Relaxed point defects in NSr2F2K (P-3m1)

Each is one defect in a periodic cell, named by the atoms that it adds and removes. Nearby atoms may have rearranged, and its site needn't be the most stable one. Unless it was free, the lattice is the bulk crystal's, which may come from another functional.

K in place of one F atom (F17K10N9Sr18, charge +1, atomic moments summing to 0.7 μB), loosely relaxed in r2SCAN:
54
Lattice="5.651 -3.2626 -9.1945 0 6.5252 -9.1945 5.651 3.2626 9.1945" pbc="T T T"
K 5.656 3.104 -13.945
K 5.625 5.447 -11.484
Sr 5.651 1.085 -10.601
Sr 3.435 4.151 -10.496
Sr 7.859 4.167 -10.519
N 5.654 3.309 -9.384
N 0.008 6.52 -9.187
Sr 5.64 5.435 -7.98
Sr 5.646 -1.086 -7.815
Sr 3.793 2.167 -7.821
Sr 7.504 2.159 -7.823
Sr 1.891 5.457 -7.822
Sr 9.414 5.472 -7.828
F 1.998 7.542 -6.258
F 5.646 1.22 -6.244
F 3.771 4.349 -6.216
F 7.529 4.353 -6.228
F 9.303 7.545 -6.239
K 3.637 0.074 -4.754
K 7.671 0.073 -4.753
K 1.9 3.267 -4.619
K 5.655 3.32 -4.629
K 9.397 3.276 -4.618
K 3.814 6.498 -4.628
K 7.484 6.493 -4.629
F 3.791 2.241 -3.047
F 7.522 2.241 -3.046
F 1.959 5.403 -3.041
F 5.653 5.437 -2.979
F 9.353 5.421 -3.046
F 7.493 8.646 -3.045
F 3.835 8.655 -3.044
Sr 1.886 1.087 -1.414
Sr 9.418 1.084 -1.4
Sr 5.658 1.472 -1.31
Sr 3.77 4.352 -1.324
Sr 7.523 4.354 -1.323
Sr 5.645 7.608 -1.323
N 3.803 -0.019 -0.186
N 7.484 -0.027 -0.185
N 1.888 3.26 0.005
N 9.408 3.27 0.006
N 5.655 3.317 0.094
N 3.806 6.501 0.089
N 7.482 6.491 0.093
Sr 3.747 2.16 1.374
Sr 7.56 2.156 1.375
Sr 5.641 5.438 1.465
F 5.652 1.081 2.973
F 3.804 4.374 2.99
F 7.498 4.369 2.985
F 5.645 7.568 2.985
K 5.657 3.241 4.576
F 5.646 5.437 6.117

K in place of one F atom (F17K10N9Sr18, charge -1, atomic moments summing to 0.6 μB), loosely relaxed in r2SCAN:
54
Lattice="5.651 -3.2626 -9.1945 0 6.5252 -9.1945 5.651 3.2626 9.1945" pbc="T T T"
N 5.638 3.258 -18.332
K 5.709 3.093 -13.955
K 5.564 5.479 -11.551
Sr 5.634 1.073 -10.571
Sr 3.455 4.131 -10.513
Sr 7.812 4.194 -10.535
N 5.647 3.295 -9.329
N 3.759 0.001 -9.12
N 7.535 0.009 -9.14
N 9.445 3.247 -9.103
Sr 5.647 5.444 -7.949
Sr 5.642 -1.083 -7.783
Sr 3.785 2.176 -7.788
Sr 7.496 2.182 -7.806
Sr 1.897 5.462 -7.812
Sr 9.391 5.465 -7.799
F 5.627 1.246 -6.343
F 2.079 7.496 -6.311
F 3.771 4.341 -6.182
F 7.52 4.356 -6.192
K 7.705 0.026 -4.781
K 3.67 0.063 -4.724
K 1.887 3.258 -4.62
K 9.41 3.265 -4.621
K 3.799 6.504 -4.559
K 5.663 3.229 -4.546
K 7.572 6.533 -4.547
F 0.003 2.175 -3.062
F 2.001 5.271 -2.961
F 3.973 8.673 -2.957
F 3.645 2.34 -2.944
F 7.675 2.414 -2.908
F 9.295 5.2 -2.911
F 5.662 5.434 -2.927
F 7.325 8.727 -2.942
Sr 1.869 1.092 -1.375
Sr 9.425 1.109 -1.381
Sr 5.691 1.465 -1.318
Sr 3.759 4.353 -1.304
Sr 7.53 4.354 -1.284
Sr 5.645 7.619 -1.301
N 3.796 -0.021 -0.157
N 7.509 -0.013 -0.136
N 5.644 3.33 0.122
N 7.474 6.499 0.126
Sr 3.756 2.146 1.379
Sr 7.538 2.155 1.408
Sr 5.629 5.449 1.469
F 9.271 1.03 2.849
F 5.659 1.086 3.016
F 3.846 4.397 2.982
F 7.48 4.375 3.001
F 5.647 7.523 2.983
K 5.652 3.26 4.577

K in place of one N atom (F18K10N8Sr18, charge +2), loosely relaxed in r2SCAN:
54
Lattice="5.651 -3.2626 -9.1945 0 6.5252 -9.1945 5.651 3.2626 9.1945" pbc="T T T"
K 5.65 3.258 -13.861
F 5.647 -0.944 -12.269
F 2 5.366 -12.266
F 9.279 5.368 -12.278
Sr 5.646 1.069 -10.62
Sr 3.749 4.348 -10.619
Sr 7.546 4.349 -10.626
N 5.643 3.262 -9.177
N 3.639 6.52 -9.201
N 7.641 6.518 -9.197
Sr 3.76 2.171 -7.869
Sr 7.535 2.176 -7.865
Sr 5.649 5.436 -7.864
Sr 5.637 -0.739 -7.598
Sr 2.174 5.259 -7.6
Sr 9.138 5.279 -7.627
F 1.922 1.107 -6.203
F 9.372 1.105 -6.203
F 5.651 1.195 -6.16
F 3.855 4.297 -6.158
F 7.459 4.298 -6.183
F 5.645 7.559 -6.203
K 3.774 0.008 -4.604
K 7.519 0.012 -4.604
K 1.898 3.258 -4.602
K 5.658 3.27 -4.595
K 9.404 3.262 -4.609
K 3.776 6.507 -4.596
K 7.526 6.507 -4.605
F 5.647 -1.045 -2.998
F 3.851 2.224 -3.037
F 7.459 2.216 -3.039
F 1.919 5.409 -2.997
F 5.645 5.354 -3.024
F 9.373 5.405 -3
Sr 2.17 1.243 -1.603
Sr 9.142 1.23 -1.593
Sr 5.651 7.308 -1.579
Sr 5.655 1.081 -1.34
Sr 7.535 4.347 -1.334
Sr 3.767 4.354 -1.34
K 0.061 0.062 0.048
N 1.815 3.147 -0.003
N 9.478 3.15 0.002
N 5.649 3.254 -0.032
N 3.819 6.614 0
N 7.47 6.622 0.006
Sr 3.749 2.162 1.418
Sr 7.534 2.164 1.413
Sr 5.642 5.436 1.421
F 9.317 1.141 3.04
F 2 1.144 3.063
F 5.66 7.483 3.05
K 5.646 3.26 4.669

K in place of one N atom (F18K10N8Sr18, charge +4), loosely relaxed in r2SCAN:
54
Lattice="5.651 -3.2626 -9.1945 0 6.5252 -9.1945 5.651 3.2626 9.1945" pbc="T T T"
F 5.648 1.208 -15.45
F 3.87 4.29 -15.451
F 7.427 4.29 -15.45
K 5.649 3.263 -13.731
Sr 5.653 1.071 -10.6
Sr 3.746 4.362 -10.601
Sr 7.551 4.358 -10.602
N 5.651 3.266 -9.185
Sr 3.766 2.176 -7.851
Sr 7.529 2.176 -7.851
Sr 5.648 5.438 -7.848
Sr 5.65 -0.797 -7.64
Sr 2.131 5.295 -7.639
Sr 9.168 5.293 -7.645
F 1.928 1.113 -6.181
F 5.652 1.113 -6.192
F 9.376 1.112 -6.18
F 3.786 4.338 -6.192
F 7.515 4.337 -6.195
F 5.651 7.563 -6.18
K 5.653 3.265 -4.694
K 3.759 -0.025 -4.602
K 7.545 -0.025 -4.602
K 1.856 3.266 -4.602
K 9.445 3.267 -4.603
K 3.751 6.547 -4.602
K 7.552 6.545 -4.603
F 3.895 2.249 -3.097
F 7.413 2.247 -3.093
F 5.651 5.296 -3.093
F 5.652 -1.032 -3.004
F 1.931 5.411 -3.008
F 9.37 5.409 -3.004
Sr 2.304 1.33 -1.612
Sr 9.005 1.324 -1.611
Sr 5.65 7.136 -1.609
Sr 5.653 1.087 -1.345
Sr 3.764 4.353 -1.345
Sr 7.537 4.351 -1.344
N 3.645 0.008 -0.008
N 7.654 0.009 -0.009
N 1.831 3.153 -0.008
N 9.473 3.152 -0.009
N 5.648 3.263 -0.016
N 3.836 6.623 -0.008
N 7.466 6.628 -0.007
Sr 3.758 2.17 1.423
Sr 7.546 2.169 1.419
Sr 5.651 5.448 1.423
K 5.653 3.263 4.561
F 3.975 2.294 6.393
F 7.334 2.293 6.39
F 5.654 5.196 6.399
K 5.659 3.268 8.689

Sr in place of one F atom (F17K9N9Sr19, charge +1), loosely relaxed in r2SCAN:
54
Lattice="5.651 -3.2626 -9.1945 0 6.5252 -9.1945 5.651 3.2626 9.1945" pbc="T T T"
K 5.653 3.196 -13.901
Sr 3.315 4.07 -10.73
Sr 7.996 4.088 -10.725
Sr 5.656 1.069 -10.622
Sr 5.644 5.435 -10.407
N 5.649 3.294 -9.305
Sr 3.772 2.163 -7.852
Sr 7.522 2.163 -7.858
Sr 9.414 5.463 -7.856
Sr 5.651 -1.092 -7.84
Sr 1.888 5.453 -7.844
Sr 5.649 5.445 -7.639
F 5.651 1.206 -6.307
F 9.317 7.552 -6.298
F 3.805 4.367 -6.218
F 7.496 4.367 -6.223
F 5.649 7.575 -6.217
K 3.715 0.03 -4.702
K 7.588 0.036 -4.706
K 1.879 3.259 -4.667
K 9.419 3.26 -4.665
K 5.65 3.266 -4.644
K 3.768 6.523 -4.646
K 7.527 6.521 -4.65
F 3.742 2.348 -3.042
F 7.566 2.349 -3.044
F 2.022 5.322 -3.04
F 9.277 5.323 -3.048
F 5.657 5.436 -3.033
F 3.934 8.64 -3.044
F 7.375 8.632 -3.042
Sr 5.664 1.621 -1.532
Sr 1.878 1.094 -1.428
Sr 9.444 1.09 -1.425
Sr 5.648 7.618 -1.35
Sr 3.763 4.344 -1.345
Sr 7.532 4.35 -1.344
N 3.793 -0.018 -0.112
N 7.502 -0.015 -0.122
N 1.881 3.261 -0.028
N 5.648 3.317 0.043
N 9.409 3.265 -0.032
N 3.82 6.496 0.04
N 7.483 6.506 0.038
Sr 3.754 2.166 1.341
Sr 7.551 2.165 1.347
Sr 5.654 5.435 1.425
F 1.981 1.033 2.891
F 3.786 4.363 2.964
F 7.514 4.355 2.962
F 5.64 7.589 2.96
K 5.653 3.266 4.533
F 5.648 5.44 6.115
N 5.657 3.255 9.167

Sr in place of one F atom (F17K9N9Sr19, charge +3), loosely relaxed in r2SCAN:
54
Lattice="5.651 -3.2626 -9.1945 0 6.5252 -9.1945 5.651 3.2626 9.1945" pbc="T T T"
K 5.649 3.156 -13.854
Sr 5.651 5.44 -10.728
Sr 5.66 1.069 -10.632
Sr 3.263 4.061 -10.639
Sr 8.044 4.051 -10.64
N 5.652 3.393 -9.457
Sr 5.644 -1.084 -7.846
Sr 3.779 2.148 -7.826
Sr 7.516 2.148 -7.835
Sr 1.873 5.449 -7.827
Sr 5.644 5.444 -7.773
Sr 9.432 5.464 -7.832
F 3.803 4.369 -6.278
F 7.498 4.37 -6.285
F 5.65 1.11 -6.177
K 3.676 0.052 -4.653
K 7.626 0.05 -4.662
K 1.892 3.265 -4.651
K 5.653 3.328 -4.664
K 9.405 3.269 -4.652
K 3.82 6.494 -4.668
K 7.483 6.49 -4.664
F 11.297 2.177 -3.067
F 3.789 2.278 -3.073
F 7.515 2.267 -3.075
F 1.98 5.402 -3.076
F 9.327 5.402 -3.07
F 3.842 8.634 -3.074
F 7.456 8.631 -3.074
F 5.649 5.441 -2.978
Sr 1.867 1.094 -1.451
Sr 9.437 1.092 -1.435
Sr 5.65 1.673 -1.44
Sr 3.758 4.346 -1.345
Sr 7.529 4.348 -1.345
Sr 5.652 7.62 -1.342
N 3.872 -0.061 -0.27
N 7.426 -0.07 -0.26
N 1.901 3.258 -0.016
N 9.403 3.275 -0.031
N 5.661 9.775 -0.018
N 5.65 3.342 0.101
N 3.835 6.486 0.104
N 7.47 6.483 0.094
Sr 3.751 2.171 1.371
Sr 7.563 2.173 1.362
Sr 5.651 5.44 1.499
F 5.653 1.046 2.92
F 1.893 1.076 3.013
F 9.397 1.079 3.018
F 3.734 4.329 2.983
F 7.576 4.324 2.982
F 5.65 7.652 2.985
K 5.651 3.252 4.544

Sr in place of one F atom (F17K9N9Sr19, charge -1, atomic moments summing to 0.8 μB), loosely relaxed in r2SCAN:
54
Lattice="5.651 -3.2626 -9.1945 0 6.5252 -9.1945 5.651 3.2626 9.1945" pbc="T T T"
K 5.648 3.221 -13.921
Sr 3.335 4.077 -10.694
Sr 7.977 4.1 -10.707
Sr 5.653 1.114 -10.595
Sr 5.653 5.44 -10.602
N 5.639 3.303 -9.224
N 3.813 6.497 -9.198
Sr 5.653 -1.085 -7.856
Sr 3.797 2.18 -7.818
Sr 7.502 2.194 -7.828
Sr 1.907 5.453 -7.821
Sr 9.388 5.451 -7.824
Sr 5.647 5.443 -7.702
F 5.645 1.211 -6.307
F 3.784 4.35 -6.183
F 7.517 4.359 -6.176
F 5.66 7.594 -6.175
K 3.722 0.023 -4.7
K 7.564 0.021 -4.728
K 1.877 3.262 -4.634
K 5.646 3.269 -4.616
K 9.421 3.258 -4.631
K 3.772 6.519 -4.63
K 7.529 6.523 -4.617
F 0.006 2.175 -3.049
F 3.727 2.464 -3
F 7.563 2.477 -3.003
F 2.139 5.26 -3.001
F 9.174 5.257 -3.002
F 5.656 5.438 -2.992
F 4.05 8.563 -3.003
F 7.263 8.591 -3.005
Sr 5.675 1.593 -1.497
Sr 1.921 1.062 -1.402
Sr 9.403 1.073 -1.409
Sr 3.783 4.352 -1.297
Sr 7.52 4.359 -1.292
Sr 5.658 7.599 -1.295
N 7.504 -0.009 -0.036
N 1.904 3.272 0.005
N 9.399 3.268 0
N 5.647 9.768 0.008
N 5.649 3.329 0.101
N 3.817 6.495 0.094
N 7.477 6.491 0.103
Sr 3.769 2.141 1.374
Sr 7.537 2.145 1.379
Sr 5.646 5.439 1.483
F 1.982 1.031 2.877
F 9.305 1.029 2.885
F 3.797 4.375 2.994
F 7.497 4.37 2.999
F 5.646 7.567 2.998
K 5.645 3.27 4.56

Sr in place of one F atom (F17K9N9Sr19, charge -3, atomic moments summing to 1.9 μB), relaxed in r2SCAN:
54
Lattice="5.651 -3.2626 -9.1945 0 6.5252 -9.1945 5.651 3.2626 9.1945" pbc="T T T"
N 5.649 3.251 -18.326
K 5.692 3.036 -14.031
F 5.661 -1.091 -12.213
Sr 5.647 1.101 -10.58
Sr 3.632 4.222 -10.486
Sr 7.657 4.287 -10.515
N 5.635 3.26 -9.18
N 3.755 0.005 -9.127
N 7.541 0.008 -9.13
Sr 5.651 5.438 -7.867
Sr 5.63 -1.083 -7.759
Sr 3.774 2.18 -7.805
Sr 7.514 2.196 -7.828
Sr 1.895 5.438 -7.828
Sr 9.388 5.446 -7.826
F 5.625 1.335 -6.372
F 2.13 7.466 -6.38
F 9.198 7.509 -6.372
F 3.745 4.343 -6.165
F 7.537 4.345 -6.18
K 7.74 0.07 -4.857
K 3.542 0.133 -4.812
K 1.856 3.241 -4.649
K 9.44 3.245 -4.647
K 5.657 3.217 -4.522
K 3.724 6.548 -4.511
K 7.575 6.544 -4.523
Sr 5.589 -1.056 -3.015
F 3.58 2.336 -2.972
F 2.016 5.145 -2.966
F 5.642 5.442 -2.964
F 4.101 8.716 -2.966
F 7.722 2.448 -2.935
F 9.305 5.141 -2.939
Sr 1.871 1.096 -1.37
Sr 9.397 1.076 -1.389
Sr 5.697 1.265 -1.297
Sr 3.756 4.335 -1.35
Sr 7.546 4.349 -1.329
Sr 5.657 7.629 -1.347
N 3.782 -0.014 -0.063
N 7.529 0.017 0.025
N 5.65 3.282 0.023
N 3.782 6.516 0.004
N 7.517 6.519 0.028
Sr 5.639 5.442 1.344
Sr 3.774 2.161 1.358
Sr 7.532 2.162 1.393
F 3.905 4.406 2.907
F 7.406 4.426 2.916
F 5.672 7.462 2.911
F 5.64 1.105 3.028
K 5.653 3.295 4.545
F 7.301 2.265 6.228

Sr in place of one F atom (F17K9N9Sr19, charge +2, atomic moments summing to 0.4 μB), loosely relaxed in r2SCAN:
54
Lattice="5.651 -3.2626 -9.1945 0 6.5252 -9.1945 5.651 3.2626 9.1945" pbc="T T T"
K 5.651 3.19 -13.88
Sr 3.285 4.064 -10.683
Sr 8.017 4.074 -10.684
Sr 5.652 1.059 -10.628
Sr 5.648 5.437 -10.516
N 5.653 3.321 -9.366
Sr 5.653 -1.087 -7.847
Sr 3.787 2.16 -7.845
Sr 7.513 2.158 -7.845
Sr 1.884 5.46 -7.848
Sr 9.421 5.462 -7.847
Sr 5.649 5.436 -7.693
F 5.649 1.155 -6.246
F 3.806 4.372 -6.24
F 7.493 4.373 -6.243
F 5.65 7.565 -6.242
K 3.706 0.034 -4.684
K 7.596 0.034 -4.686
K 1.888 3.263 -4.659
K 5.651 3.29 -4.656
K 9.413 3.265 -4.66
K 3.791 6.511 -4.654
K 7.51 6.51 -4.656
F 3.767 2.295 -3.061
F 7.539 2.296 -3.065
F 1.988 5.372 -3.06
F 9.313 5.374 -3.064
F 3.878 8.643 -3.061
F 7.431 8.64 -3.061
F 5.655 5.437 -3.015
Sr 5.659 1.647 -1.489
Sr 1.864 1.098 -1.433
Sr 9.442 1.1 -1.432
Sr 3.759 4.345 -1.35
Sr 7.536 4.347 -1.346
Sr 5.65 7.621 -1.347
N 3.818 -0.028 -0.171
N 7.48 -0.033 -0.169
N 1.891 3.266 -0.029
N 9.407 3.268 -0.028
N 5.648 3.328 0.063
N 3.824 6.49 0.06
N 7.476 6.492 0.061
Sr 3.745 2.163 1.35
Sr 7.558 2.165 1.349
Sr 5.65 5.438 1.451
F 1.941 1.051 2.947
F 9.358 1.052 2.948
F 3.757 4.344 2.978
F 7.545 4.341 2.975
F 5.649 7.624 2.976
K 5.652 3.257 4.535
F 5.649 5.437 6.115
N 5.651 3.254 9.167

Sr in place of one F atom (F17K9N9Sr19, charge -2, atomic moments summing to 1.5 μB), loosely relaxed in r2SCAN:
54
Lattice="5.651 -3.2626 -9.1945 0 6.5252 -9.1945 5.651 3.2626 9.1945" pbc="T T T"
N 5.655 3.259 -18.324
K 5.65 3.029 -13.989
F 5.646 -1.088 -12.239
Sr 5.674 5.427 -12.207
Sr 5.653 1.078 -10.568
Sr 3.619 4.263 -10.476
Sr 7.7 4.257 -10.486
N 5.659 3.279 -9.244
N 3.763 -0.003 -9.134
N 7.536 0.003 -9.127
Sr 5.649 5.438 -7.865
Sr 3.778 2.18 -7.829
Sr 7.522 2.179 -7.819
Sr 1.899 5.447 -7.814
Sr 9.409 5.445 -7.83
Sr 5.645 -1.089 -7.741
F 5.655 1.353 -6.358
F 2.103 7.488 -6.351
F 9.19 7.471 -6.364
F 3.754 4.33 -6.159
F 7.542 4.351 -6.162
K 3.557 0.125 -4.786
K 7.728 0.119 -4.799
K 1.849 3.245 -4.657
K 9.445 3.243 -4.665
K 5.652 3.21 -4.51
K 3.719 6.551 -4.514
K 7.584 6.557 -4.508
F 3.56 2.359 -2.977
F 7.75 2.352 -2.981
F 1.932 5.171 -2.972
F 9.372 5.154 -2.985
F 5.66 5.436 -2.987
Sr 1.885 1.092 -1.37
Sr 9.429 1.082 -1.375
Sr 3.751 4.332 -1.352
Sr 7.555 4.342 -1.352
Sr 5.648 7.635 -1.352
Sr 5.641 1.263 -1.288
N 7.515 -0.01 -0.057
N 3.777 -0.008 -0.031
N 5.65 3.284 0.015
N 3.787 6.506 0.016
N 7.51 6.518 0.013
Sr 5.649 5.438 1.343
Sr 3.764 2.156 1.376
Sr 7.537 2.164 1.372
F 3.875 4.413 2.931
F 7.42 4.415 2.922
F 5.642 7.485 2.93
F 5.661 1.099 3.034
K 5.652 3.297 4.534
F 4.024 2.269 6.214
F 7.265 2.267 6.223

Sr in place of one F atom (F17K9N9Sr19, charge -4, atomic moments summing to 1.4 μB), loosely relaxed in r2SCAN:
54
Lattice="5.651 -3.2626 -9.1945 0 6.5252 -9.1945 5.651 3.2626 9.1945" pbc="T T T"
N 5.651 3.261 -18.333
K 5.713 3.011 -14.047
F 5.667 -1.092 -12.191
Sr 5.651 1.115 -10.575
Sr 3.657 4.269 -10.474
Sr 7.644 4.296 -10.494
N 5.644 3.257 -9.161
N 3.776 6.517 -9.153
N 3.759 0.002 -9.132
N 7.534 0 -9.136
Sr 5.648 5.441 -7.854
Sr 5.632 -1.084 -7.774
Sr 3.777 2.186 -7.815
Sr 7.513 2.186 -7.818
Sr 1.894 5.451 -7.813
Sr 9.397 5.45 -7.816
F 5.614 1.302 -6.385
F 2.102 7.476 -6.358
F 3.615 4.266 -6.183
F 7.662 4.265 -6.227
K 7.771 0.044 -4.89
K 3.546 0.133 -4.856
K 1.809 3.231 -4.638
K 9.449 3.232 -4.629
K 5.66 3.207 -4.519
K 3.752 6.53 -4.525
K 7.587 6.549 -4.521
Sr 5.632 -1.076 -3.064
F 3.536 2.426 -2.998
F 1.994 5.124 -2.966
F 7.748 2.433 -2.913
F 9.337 5.11 -2.918
F 5.634 5.442 -2.863
Sr 1.93 1.062 -1.394
Sr 9.391 1.069 -1.386
Sr 3.748 4.33 -1.361
Sr 5.657 7.641 -1.358
Sr 5.672 1.225 -1.285
Sr 7.547 4.349 -1.344
N 7.538 0.014 0.04
N 5.646 3.276 0.014
N 3.781 6.517 -0.007
N 7.521 6.528 0.018
Sr 5.637 5.443 1.325
Sr 3.763 2.155 1.374
Sr 7.529 2.161 1.382
F 9.23 1.014 2.802
F 3.918 4.422 2.903
F 7.384 4.439 2.914
F 5.667 7.445 2.909
F 5.638 1.257 3.003
K 5.636 3.336 4.558
F 4.098 2.217 6.233
F 7.21 2.268 6.208

Sr in place of one N atom (F18K9N8Sr19, charge +1, atomic moments summing to 0.9 μB), relaxed in r2SCAN:
54
Lattice="5.651 -3.2626 -9.1945 0 6.5252 -9.1945 5.651 3.2626 9.1945" pbc="T T T"
K 5.653 3.254 -13.889
F 5.63 -0.903 -12.356
F 9.244 5.335 -12.376
F 2.022 5.358 -12.335
Sr 5.64 1.055 -10.638
Sr 3.751 4.355 -10.637
Sr 7.563 4.373 -10.645
N 3.78 -0.009 -9.191
N 1.864 3.309 -9.2
N 5.66 3.257 -9.217
Sr 3.777 2.188 -7.868
Sr 7.524 2.185 -7.879
Sr 5.652 5.427 -7.874
Sr 9.177 5.324 -7.67
Sr 5.617 -0.787 -7.639
Sr 2.167 5.268 -7.638
F 1.907 1.103 -6.182
F 9.37 1.112 -6.205
F 5.653 1.175 -6.165
F 7.479 4.319 -6.193
F 5.646 7.568 -6.191
F 3.843 4.297 -6.148
K 3.779 0.035 -4.607
K 7.513 0.032 -4.613
K 1.913 3.259 -4.604
K 5.678 3.267 -4.611
K 9.374 3.264 -4.619
K 3.777 6.485 -4.613
K 7.514 6.499 -4.613
F 3.856 2.238 -3.068
F 5.638 5.357 -3.052
F 5.641 -1.049 -3.033
F 7.482 2.204 -3.036
F 1.916 5.407 -3.023
F 9.371 5.416 -3.031
Sr 2.183 1.244 -1.605
Sr 5.656 7.311 -1.575
Sr 9.182 1.228 -1.525
Sr 3.777 4.352 -1.351
Sr 5.668 1.101 -1.35
Sr 7.525 4.339 -1.342
Sr 0.104 0.005 -0.014
N 3.707 0.003 -0.02
N 7.547 0.001 -0.011
N 1.838 3.169 -0.021
N 5.628 3.269 -0.006
N 3.806 6.58 -0.017
Sr 3.735 2.153 1.423
Sr 7.541 2.173 1.416
Sr 5.654 5.466 1.421
F 2.035 1.169 3.128
F 9.266 1.184 3.135
F 5.659 7.427 3.135
K 5.628 3.266 4.673

Sr in place of one N atom (F18K9N8Sr19, charge +3), loosely relaxed in r2SCAN:
54
Lattice="5.651 -3.2626 -9.1945 0 6.5252 -9.1945 5.651 3.2626 9.1945" pbc="T T T"
F 7.536 4.346 -14.984
K 5.568 3.216 -13.794
F 7.504 2.093 -12.204
F 9.432 5.444 -12.193
F 5.563 5.452 -12.204
Sr 5.608 1.072 -10.646
Sr 3.73 4.323 -10.643
Sr 7.488 4.321 -10.64
N 7.442 -0.133 -9.173
N 5.594 3.23 -9.226
N 3.612 6.504 -9.171
Sr 3.727 2.149 -7.921
Sr 7.482 2.162 -7.864
Sr 5.619 5.398 -7.859
Sr 9.266 5.348 -7.821
Sr 5.148 -0.737 -7.687
Sr 1.934 4.826 -7.684
F 5.564 1.166 -6.186
F 3.792 4.228 -6.187
F 7.517 4.335 -6.235
K 3.74 -0.008 -4.617
K 7.5 0.043 -4.576
K 1.864 3.242 -4.615
K 9.393 3.241 -4.623
K 5.669 3.272 -4.605
K 3.793 6.471 -4.577
K 7.504 6.513 -4.626
F 1.868 -1.059 -3.053
F 0.017 2.147 -3.055
F 3.764 2.173 -3.067
F 7.517 2.145 -3.011
F 5.621 5.437 -3.006
F 9.37 5.41 -3.042
Sr 1.977 1.143 -1.762
Sr 9.292 1.092 -1.467
Sr 7.49 4.318 -1.479
Sr 5.59 7.503 -1.458
Sr 5.623 1.044 -1.413
Sr 3.717 4.345 -1.414
N 9.33 3.244 -0.097
N 5.635 3.251 -0.086
N 7.477 6.454 -0.095
N 7.522 -0.01 -0.044
N 3.752 6.514 -0.041
Sr 1.782 1.025 1.079
Sr 7.49 2.143 1.317
Sr 5.609 5.41 1.316
Sr 4.16 2.401 1.467
F 5.679 1.103 2.984
F 9.3 1.146 2.99
F 7.515 4.338 2.968
F 3.793 4.366 2.984
F 5.641 7.477 2.993
K 5.624 3.246 4.595

Sr in place of one N atom (F18K9N8Sr19, charge +5), loosely relaxed in r2SCAN:
54
Lattice="5.651 -3.2626 -9.1945 0 6.5252 -9.1945 5.651 3.2626 9.1945" pbc="T T T"
F 7.288 4.263 -15.491
K 5.588 3.218 -13.725
F 5.577 5.46 -12.175
F 9.47 5.462 -12.137
Sr 5.61 1.045 -10.611
Sr 3.702 4.321 -10.62
Sr 7.494 4.315 -10.631
N 7.359 -0.293 -9.193
N 5.596 3.233 -9.189
N 9.428 3.298 -9.217
N 7.567 6.497 -9.212
Sr 3.731 2.153 -7.88
Sr 7.51 2.179 -7.853
Sr 5.646 5.403 -7.849
Sr 9.217 5.311 -7.717
Sr 5.286 -0.53 -7.454
Sr 2.172 4.871 -7.509
F 0.03 4.402 -6.273
F 7.528 4.353 -6.275
F 5.587 7.559 -6.251
F 9.352 1.061 -6.247
F 5.635 1.315 -6.075
F 3.934 4.239 -6.105
K 3.769 -0.033 -4.611
K 7.522 -0.044 -4.6
K 9.435 3.229 -4.621
K 1.867 3.265 -4.628
K 5.803 3.366 -4.56
K 3.715 6.535 -4.604
K 7.513 6.544 -4.621
F 3.961 2.267 -3.155
F 1.807 -0.983 -2.994
F 0.056 2.051 -2.974
F 7.535 2.126 -2.973
F 1.88 5.347 -2.991
F 9.333 5.386 -2.996
F 5.608 5.465 -2.971
Sr 2.245 1.278 -1.991
Sr 9.205 1.152 -1.509
Sr 5.627 7.396 -1.506
Sr 5.683 1.068 -1.388
Sr 7.499 4.316 -1.393
Sr 3.761 4.379 -1.392
N 3.382 -0.003 -0.016
N 5.584 3.222 -0.039
N 9.404 3.172 0.001
N 7.461 6.523 0.005
Sr 1.238 0.761 0.559
Sr 7.462 2.14 1.382
Sr 3.868 2.233 1.396
Sr 5.59 5.386 1.386
F 9.478 1.081 2.926
F 7.559 4.34 3.001
K 5.592 3.223 4.527

Sr in place of one N atom (F18K9N8Sr19, charge -1), loosely relaxed in r2SCAN:
54
Lattice="5.651 -3.2626 -9.1945 0 6.5252 -9.1945 5.651 3.2626 9.1945" pbc="T T T"
K 5.664 3.256 -13.901
F 5.66 -0.869 -12.398
F 2.057 5.336 -12.407
F 9.234 5.323 -12.394
Sr 5.64 1.044 -10.628
Sr 3.729 4.372 -10.631
Sr 7.564 4.379 -10.629
N 3.75 0.045 -9.205
N 5.658 3.257 -9.236
N 7.494 6.518 -9.207
Sr 3.785 2.189 -7.86
Sr 7.52 2.186 -7.88
Sr 5.65 5.42 -7.868
Sr 2.071 5.326 -7.756
Sr 5.64 -0.87 -7.723
Sr 9.23 5.337 -7.722
F 1.908 1.1 -6.157
F 5.66 1.135 -6.162
F 9.391 1.104 -6.169
F 3.814 4.325 -6.168
F 7.498 4.319 -6.166
F 5.654 7.585 -6.158
K 3.795 0.05 -4.61
K 7.517 0.055 -4.603
K 1.937 3.27 -4.619
K 5.65 3.264 -4.61
K 9.36 3.251 -4.602
K 3.789 6.479 -4.619
K 7.508 6.477 -4.614
F 5.652 -1.054 -3.064
F 3.806 2.207 -3.054
F 7.483 2.203 -3.05
F 1.914 5.421 -3.059
F 5.644 5.391 -3.058
F 9.39 5.421 -3.063
Sr 2.077 1.189 -1.497
Sr 9.23 1.201 -1.465
Sr 5.665 7.391 -1.495
Sr 5.655 1.106 -1.35
Sr 7.515 4.334 -1.355
Sr 3.778 4.344 -1.34
N 3.81 0.005 -0.013
N 1.886 3.263 -0.011
N 5.637 3.269 0.017
N 3.765 6.527 -0.014
N 7.558 6.482 -0.017
Sr 3.735 2.143 1.411
Sr 7.575 2.156 1.404
Sr 5.665 5.484 1.406
F 2.062 1.206 3.176
F 9.252 1.188 3.18
F 5.637 7.398 3.178
K 5.637 3.271 4.683
Sr 5.655 3.261 9.184
